Relaxed structures: Pm-3m Pd3Sn(100) on Pbca PdS2(001)

2 cells of Pd3Sn(100) on 1 of PdS2(001), with [01-1] along [100]; the film is strained by −1.6% and −3.0% in the plane and +2.6% along its normal. The learned potential PET-MAD placed the film on the substrate, for up to three pairs of terminations. DFT then relaxed up to 6 Å on each side of the interface, with the rest of the substrate held and the rest of the film rigid, and the same atoms of each slab alone.

The interface (30 Pd, 24 S and 6 Sn atoms), relaxed in r2SCAN+rVV10:
60
Lattice="5.4799 0 0 0 5.5589 0 0 0 46.08" pbc="T T F"
S 3.313 2.149 6.943
S 4.91 4.926 6.943
Pd 5.473 2.764 7.593
Pd 2.749 5.544 7.589
S 0.579 0.596 8.176
S 2.164 3.379 8.175
S 3.317 0.614 10.685
S 4.904 3.392 10.686
Pd 0 0 11.293
Pd 2.74 2.779 11.293
S 0.574 2.168 11.909
S 2.166 4.947 11.909
S 3.314 2.168 14.447
S 4.906 4.947 14.447
Pd 2.74 0 15.064
Pd 0 2.779 15.064
S 0.574 0.612 15.681
S 2.166 3.391 15.681
S 3.314 0.612 18.218
S 4.906 3.391 18.218
Pd 0 0 18.835
Pd 2.74 2.779 18.835
S 0.574 2.168 19.452
S 2.166 4.947 19.452
S 3.314 2.168 21.989
S 4.906 4.947 21.989
Pd 2.746 0 22.625
Pd 5.475 2.781 22.622
S 0.575 0.609 23.232
S 2.168 3.386 23.235
S 3.34 0.631 25.612
S 4.982 3.393 25.608
Pd 2.813 2.783 26.274
Pd 0.027 5.554 26.254
S 2.194 4.946 26.86
S 0.576 2.153 27.037
Pd 4.518 2.58 28.796
Pd 1.799 2.756 28.961
Pd 4.63 5.343 28.973
Pd 1.887 5.542 29.043
Sn 3.306 1.242 30.953
Pd 0.525 1.292 30.988
Sn 0.499 4.048 30.964
Pd 3.283 3.96 30.975
Pd 4.634 2.631 33.03
Pd 1.895 2.659 33.015
Pd 1.912 5.436 32.984
Pd 4.648 5.412 33.004
Sn 3.275 1.252 35.024
Sn 0.535 4.032 35.024
Pd 0.535 1.255 35.056
Pd 3.275 4.034 35.056
Pd 1.906 2.642 37.096
Pd 4.647 2.644 37.094
Pd 1.907 5.423 37.094
Pd 4.646 5.422 37.096
Pd 0.539 1.255 39.117
Sn 3.279 1.253 39.081
Sn 0.539 4.032 39.081
Pd 3.279 4.035 39.117

The strained slab of Pm-3m Pd3Sn(100) alone (18 Pd and 6 Sn atoms), relaxed in r2SCAN+rVV10:
24
Lattice="5.4799 0 0 0 5.5589 0 0 0 24" pbc="T T F"
Pd 1.911 2.614 6.928
Pd 4.651 2.614 6.928
Pd 1.911 5.393 6.928
Pd 4.651 5.393 6.928
Pd 0.54 1.224 8.942
Sn 3.281 1.224 8.853
Sn 0.541 4.003 8.853
Pd 3.28 4.003 8.942
Pd 1.91 2.614 10.957
Pd 4.65 2.614 10.957
Pd 1.91 5.393 10.957
Pd 4.65 5.393 10.957
Pd 0.539 1.225 12.99
Sn 3.28 1.223 12.957
Sn 0.54 4.002 12.957
Pd 3.279 4.004 12.99
Pd 1.911 2.612 15.029
Pd 4.652 2.614 15.028
Pd 1.912 5.394 15.028
Pd 4.651 5.392 15.029
Sn 3.284 1.223 17.015
Sn 0.544 4.002 17.015
Pd 0.544 1.225 17.051
Pd 3.284 4.005 17.051

The interface (30 Pd, 24 S and 6 Sn atoms), relaxed in r2SCAN+rVV10:
60
Lattice="5.4799 0 0 0 5.5589 0 0 0 46.08" pbc="T T F"
S 3.313 2.149 6.783
S 4.91 4.926 6.783
Pd 5.473 2.764 7.432
Pd 2.749 5.544 7.429
S 0.579 0.596 8.016
S 2.164 3.379 8.015
S 3.317 0.614 10.525
S 4.904 3.392 10.526
Pd 0 0 11.133
Pd 2.74 2.779 11.133
S 0.574 2.168 11.749
S 2.166 4.947 11.749
S 3.314 2.168 14.287
S 4.906 4.947 14.287
Pd 2.74 0 14.904
Pd 0 2.779 14.904
S 0.574 0.612 15.521
S 2.166 3.391 15.521
S 3.314 0.612 18.058
S 4.906 3.391 18.058
Pd 0 0 18.675
Pd 2.74 2.779 18.675
S 0.574 2.168 19.292
S 2.166 4.947 19.292
S 3.314 2.168 21.829
S 4.906 4.947 21.829
Pd 2.74 0 22.447
Pd 5.479 2.779 22.447
S 0.575 0.615 23.068
S 2.165 3.395 23.068
S 3.323 0.807 25.513
S 4.904 3.585 25.513
Pd 0.012 0.188 26.166
Pd 2.734 2.968 26.166
S 0.539 2.368 26.783
S 2.209 5.148 26.783
Pd 0.037 2.477 29.109
Pd 2.713 5.256 29.108
Sn 2.79 2.469 29.34
Sn 5.44 5.249 29.34
Pd 1.374 1.083 31.233
Pd 4.116 1.085 31.233
Pd 1.376 3.862 31.234
Pd 4.114 3.864 31.233
Pd 5.478 2.476 33.224
Pd 2.752 5.255 33.225
Sn 2.737 2.475 33.378
Sn 0.012 5.255 33.378
Pd 1.375 1.085 35.319
Pd 4.115 1.086 35.319
Pd 1.375 3.865 35.319
Pd 4.115 3.864 35.319
Pd 0.009 2.475 37.33
Pd 2.748 5.255 37.33
Sn 2.749 2.475 37.401
Sn 0.009 5.254 37.401
Pd 1.379 1.085 39.316
Pd 4.121 1.086 39.316
Pd 1.381 3.865 39.316
Pd 4.119 3.865 39.316

The strained slab of Pm-3m Pd3Sn(100) alone (18 Pd and 6 Sn atoms), relaxed in r2SCAN+rVV10:
24
Lattice="5.4799 0 0 0 5.5589 0 0 0 24" pbc="T T F"
Pd 0.003 2.492 6.895
Pd 2.744 5.27 6.895
Sn 2.744 2.491 7.046
Sn 0.004 5.27 7.046
Pd 1.371 1.099 8.966
Pd 4.111 1.103 8.967
Pd 1.376 3.878 8.967
Pd 4.116 3.883 8.967
Pd 0.004 2.49 10.959
Pd 2.743 5.271 10.959
Sn 2.744 2.491 11.113
Sn 0.003 5.269 11.113
Pd 1.373 1.1 13.056
Pd 4.113 1.101 13.056
Pd 1.373 3.881 13.056
Pd 4.113 3.879 13.056
Pd 0.007 2.49 15.067
Sn 2.747 2.49 15.137
Sn 0.007 5.269 15.137
Pd 2.747 5.27 15.067
Pd 1.377 1.101 17.052
Pd 4.119 1.101 17.052
Pd 1.379 3.88 17.052
Pd 4.117 3.88 17.052
